Relaxed surfaces of RuOsTe4 (P212121)

Miller indices refer to the conventional cell with roughly a = 6.4 Å, b = 6.5 Å, c = 12.8 Å. A slab's termination, or an adsorbate's site, needn't be the most stable one. Unless it was free, the lattice is the bulk crystal's, which may come from another functional.

A (001) slab (4 Os, 4 Ru and 16 Te atoms), relaxed in r2SCAN+rVV10:
24
Lattice="6.4215 0 0 0 6.5153 0 0 0 25.6471" pbc="T T F"
Te 0.866 3.034 7.292
Te 2.35 6.29 7.293
Ru 3.155 2.074 8.109
Os 0.068 5.336 8.139
Te 5.557 1.216 8.69
Te 4.079 4.465 8.695
Te 2.338 2.045 10.466
Te 0.88 5.313 10.501
Ru 0.008 1.104 11.247
Os 3.209 4.361 11.253
Te 4.034 0.3 11.98
Te 5.6 3.552 11.987
Te 0.821 0.294 13.66
Te 2.387 3.558 13.667
Os 3.213 1.103 14.394
Ru 6.414 4.362 14.4
Te 5.541 2.056 15.146
Te 4.083 5.302 15.181
Te 2.343 1.208 16.952
Te 0.865 4.474 16.957
Os 6.354 2.079 17.508
Ru 3.266 5.332 17.538
Te 4.071 3.032 18.354
Te 5.556 6.291 18.355

A (001) slab (4 Os, 4 Ru and 16 Te atoms), relaxed in r2SCAN+rVV10:
24
Lattice="6.4215 0 0 0 6.5153 0 0 0 25.6419" pbc="T T F"
Te 2.326 1.146 7.222
Te 0.872 4.407 7.209
Os 0.062 2.12 8.175
Ru 3.153 5.379 8.154
Te 4.038 2.92 8.719
Te 5.6 6.173 8.729
Te 0.823 2.959 10.442
Te 2.389 6.216 10.422
Ru 3.206 2.122 11.149
Os 0.008 5.38 11.159
Te 5.567 1.225 11.989
Te 4.065 4.473 11.97
Te 2.356 2.033 13.653
Te 0.854 5.299 13.672
Ru 6.417 1.136 14.493
Os 3.219 4.393 14.483
Te 4.034 0.299 15.2
Te 5.599 3.557 15.219
Te 0.827 0.338 16.922
Te 2.389 3.599 16.913
Os 3.273 1.138 17.467
Ru 6.364 4.394 17.488
Te 5.537 2.111 18.42
Te 4.083 5.365 18.433

A (010) slab (8 Os, 8 Ru and 32 Te atoms), relaxed in r2SCAN+rVV10:
48
Lattice="6.4215 0 0 0 12.8925 0 0 0 26.8175" pbc="T T F"
Te 2.374 8.961 7.27
Te 5.588 10.391 7.258
Te 4.13 0.839 8.082
Te 0.919 5.616 8.097
Ru 0.081 8.091 8.177
Os 3.298 11.251 8.193
Te 4.089 7.27 8.848
Te 0.888 12.058 8.858
Ru 3.16 4.825 9.15
Os 6.379 1.605 9.169
Te 2.387 2.388 9.806
Te 5.603 4.054 9.805
Te 0.817 8.837 10.467
Te 4.026 10.501 10.489
Os 3.203 8.079 11.26
Ru 6.413 11.26 11.267
Te 5.54 0.821 11.401
Te 2.331 5.612 11.374
Te 5.562 7.288 12.184
Te 2.346 12.066 12.187
Ru 3.215 1.659 12.29
Os 0.003 4.792 12.284
Te 0.813 2.385 13.108
Te 4.024 4.062 13.099
Te 2.398 8.832 13.71
Te 5.608 10.509 13.719
Ru 6.417 8.105 14.527
Os 3.208 11.238 14.533
Te 4.07 0.842 14.634
Te 0.865 5.62 14.631
Te 4.092 7.267 15.416
Te 0.88 12.058 15.443
Os 0.008 1.633 15.558
Ru 3.22 4.814 15.551
Te 5.606 4.054 16.329
Te 2.394 2.391 16.351
Te 0.824 8.834 17.011
Te 4.03 10.5 17.012
Os 3.253 8.051 17.649
Ru 0.051 11.271 17.668
Te 5.543 0.823 17.969
Te 2.322 5.612 17.959
Ru 3.13 1.645 18.64
Os 6.334 4.805 18.625
Te 5.503 7.285 18.735
Te 2.292 12.062 18.72
Te 0.837 2.515 19.548
Te 4.044 3.945 19.559

A (100) slab (8 Os, 8 Ru and 32 Te atoms), relaxed in r2SCAN+rVV10:
48
Lattice="6.5153 0 0 0 12.8925 0 0 0 25.7648" pbc="T T F"
Te 2.056 0.732 7.188
Te 3.484 4.016 7.244
Te 1.209 7.183 7.198
Te 6.283 10.46 7.241
Os 4.302 1.711 8.193
Os 1.15 4.795 8.225
Ru 5.457 8.16 8.18
Ru 2.108 11.242 8.208
Te 0.271 2.381 8.815
Te 2.975 8.829 8.829
Te 5.256 5.635 8.882
Te 4.51 12.066 8.879
Te 2.028 5.622 10.439
Te 1.24 12.082 10.421
Te 3.553 2.404 10.484
Te 6.217 8.852 10.466
Ru 1.126 1.664 11.262
Ru 4.365 4.793 11.276
Os 2.132 8.106 11.258
Os 5.412 11.243 11.272
Te 5.301 0.857 12.143
Te 0.287 4.066 12.093
Te 4.485 7.293 12.138
Te 2.965 10.516 12.082
Te 2.03 0.847 13.626
Te 1.214 7.303 13.622
Te 3.55 4.07 13.683
Te 6.228 10.512 13.672
Os 4.384 1.66 14.507
Os 1.104 4.797 14.493
Ru 5.389 8.11 14.503
Ru 2.151 11.239 14.489
Te 0.299 2.406 15.299
Te 5.276 5.636 15.344
Te 2.963 8.851 15.281
Te 4.487 12.068 15.326
Te 3.54 2.383 16.936
Te 2.005 5.62 16.886
Te 6.245 8.827 16.95
Te 1.259 12.082 16.883
Os 5.366 11.241 17.54
Ru 1.058 1.713 17.584
Ru 4.408 4.795 17.557
Os 2.213 8.158 17.571
Te 0.232 4.013 18.524
Te 3.031 10.462 18.521
Te 5.307 0.737 18.566
Te 4.459 7.179 18.577

A (110) slab (12 Os, 12 Ru and 48 Te atoms), relaxed in r2SCAN+rVV10:
72
Lattice="9.1479 0 0 0 12.8925 0 0 0 29.7133" pbc="T T F"
Te 1.481 11.132 7.198
Te 0.03 0.724 7.564
Te 5.05 8.95 8.396
Os 3.698 11.091 8.556
Ru 8.365 11.294 8.58
Te 3.262 0.833 8.914
Te 8.499 8.791 9.411
Te 6.075 12.061 9.431
Te 6.733 5.617 9.847
Te 4.377 4.015 9.897
Os 0.903 1.445 9.966
Ru 5.435 1.59 10.09
Os 6.141 8.078 10.602
Te 0.267 12.011 10.698
Ru 1.519 8.173 10.756
Te 2.693 10.485 10.756
Te 7.805 2.386 10.954
Te 0.933 5.661 11.138
Te 3.839 7.28 11.613
Te 6.155 10.465 11.826
Os 3.183 4.761 12.141
Te 2.029 2.346 12.214
Ru 7.815 4.792 12.16
Te 4.441 0.798 12.273
Te 7.213 7.254 12.869
Te 0.435 8.836 12.939
Ru 3.894 11.222 12.967
Os 8.446 11.24 12.989
Te 5.528 4.039 13.304
Te 7.818 0.873 13.472
Te 1.596 12.044 14.02
Te 3.909 8.807 14.07
Ru 0.946 1.647 14.519
Os 5.517 1.647 14.509
Te 8.956 4.048 14.459
Te 2.196 5.592 14.485
Os 1.642 8.093 15.205
Ru 6.213 8.094 15.194
Te 4.963 12.038 15.228
Te 7.351 10.494 15.254
Te 3.25 2.361 15.644
Te 5.563 5.598 15.693
Te 8.489 7.319 16.241
Te 1.631 10.486 16.41
Ru 3.265 4.776 16.746
Os 7.861 4.794 16.724
Te 9.094 0.808 16.844
Te 6.724 2.39 16.775
Te 2.718 7.244 17.44
Te 5.13 8.792 17.499
Os 3.976 11.207 17.572
Ru 8.492 11.238 17.553
Te 1.004 4.018 17.888
Te 3.32 0.834 18.101
Te 6.226 12.107 18.576
Te 8.502 8.833 18.759
Ru 5.64 1.727 18.957
Te 4.466 4.039 18.957
Te 6.892 5.565 19.015
Os 1.018 1.632 19.111
Ru 1.724 8.036 19.624
Os 6.256 7.891 19.747
Te 2.782 10.462 19.816
Te 0.426 12.063 19.866
Te 7.808 2.345 20.303
Te 1.084 5.615 20.282
Te 3.897 7.279 20.8
Ru 7.942 4.848 21.133
Os 3.461 4.644 21.158
Te 2.109 2.504 21.318
Te 7.129 7.171 22.149
Te 5.679 4.686 22.515

A (110) slab (12 Os, 12 Ru and 48 Te atoms), relaxed in r2SCAN+rVV10:
72
Lattice="9.1479 0 0 0 12.8925 0 0 0 29.7133" pbc="T T F"
Te 1.487 11.14 7.195
Te 0.032 0.733 7.561
Te 5.02 8.939 8.416
Os 3.702 11.101 8.552
Ru 8.374 11.301 8.579
Te 3.26 0.824 8.939
Te 8.5 8.804 9.418
Te 6.082 12.063 9.429
Te 4.375 4.013 9.904
Te 6.734 5.612 9.851
Os 0.904 1.45 9.964
Ru 5.435 1.591 10.093
Os 6.142 8.078 10.6
Te 0.273 12.015 10.7
Ru 1.527 8.178 10.754
Te 2.693 10.485 10.758
Te 7.805 2.393 10.962
Te 0.938 5.63 11.062
Te 3.837 7.271 11.625
Te 6.157 10.464 11.827
Te 2.031 2.355 12.219
Os 3.194 4.76 12.156
Ru 7.801 4.79 12.167
Te 4.44 0.797 12.277
Te 7.218 7.248 12.872
Te 0.44 8.831 12.933
Ru 3.899 11.222 12.966
Os 8.447 11.24 12.986
Te 5.524 4.039 13.305
Te 7.817 0.87 13.474
Te 1.598 12.044 14.021
Te 3.912 8.809 14.072
Os 5.517 1.645 14.511
Ru 0.943 1.651 14.517
Te 8.949 4.053 14.455
Te 2.192 5.59 14.478
Os 1.642 8.092 15.202
Ru 6.216 8.097 15.197
Te 4.967 12.037 15.235
Te 7.358 10.499 15.258
Te 3.247 2.363 15.641
Te 5.561 5.597 15.693
Te 8.49 7.317 16.239
Te 1.635 10.486 16.409
Ru 3.26 4.776 16.747
Os 7.86 4.794 16.728
Te 9.089 0.802 16.841
Te 6.719 2.385 16.78
Te 2.719 7.243 17.436
Te 5.129 8.801 17.495
Ru 8.506 11.236 17.547
Os 3.965 11.206 17.558
Te 1.002 4.017 17.886
Te 3.322 0.825 18.089
Te 6.222 12.076 18.651
Te 8.502 8.839 18.751
Ru 5.632 1.732 18.959
Te 4.466 4.039 18.955
Te 6.887 5.568 19.013
Os 1.017 1.631 19.113
Ru 1.724 8.037 19.62
Os 6.255 7.896 19.749
Te 2.785 10.459 19.809
Te 0.425 12.059 19.863
Te 7.807 2.358 20.295
Te 1.077 5.617 20.285
Te 3.899 7.27 20.775
Ru 7.933 4.855 21.135
Os 3.458 4.654 21.161
Te 2.139 2.492 21.297
Te 7.127 7.18 22.152
Te 5.672 4.693 22.518
